Relaxed crystal structures

K2(N3)Br (P4/mbm), relaxed in HSE06:
{"group": "P4/mbm", "cell": {"a": 5.948, "c": 7.534}, "sites": [["K", "4e", 0, 0, 0.254], ["N", "2c", 0, 0.5, 0.5], ["N", "4h", 0.1387, 0.6387, 0.5], ["Br", "2d", 0, 0.5, 0]]}

K2(N3)Br (R-3m), relaxed in HSE06:
{"group": "R-3m", "cell": {"a": 4.459, "c": 27.857}, "sites": [["Br", "3a", 0, 0, 0], ["K", "6c", 0, 0, 0.2606], ["N", "3b", 0, 0, 0.5], ["N", "6c", 0, 0, 0.458]]}

IrAs2 (P21/c), relaxed in HSE06:
{"group": "P2_1/c", "cell": {"a": 6.054, "b": 6.074, "c": 6.16, "beta": 113.09}, "sites": [["Ir", "4e", 0.2272, 0.0003, 0.2074], ["As", "4e", 0.162, 0.1291, 0.8148], ["As", "4e", 0.3452, 0.6256, 0.1253]]}

TlY3N2 (P63/mmc), relaxed in HSE06:
{"group": "P6_3/mmc", "cell": {"a": 3.503, "c": 21.28}, "sites": [["Tl", "2b", 0, 0, 0.25], ["Y", "2a", 0, 0, 0], ["Y", "4f", "1/3", "2/3", 0.1271], ["N", "4f", "1/3", "2/3", 0.5683]]}
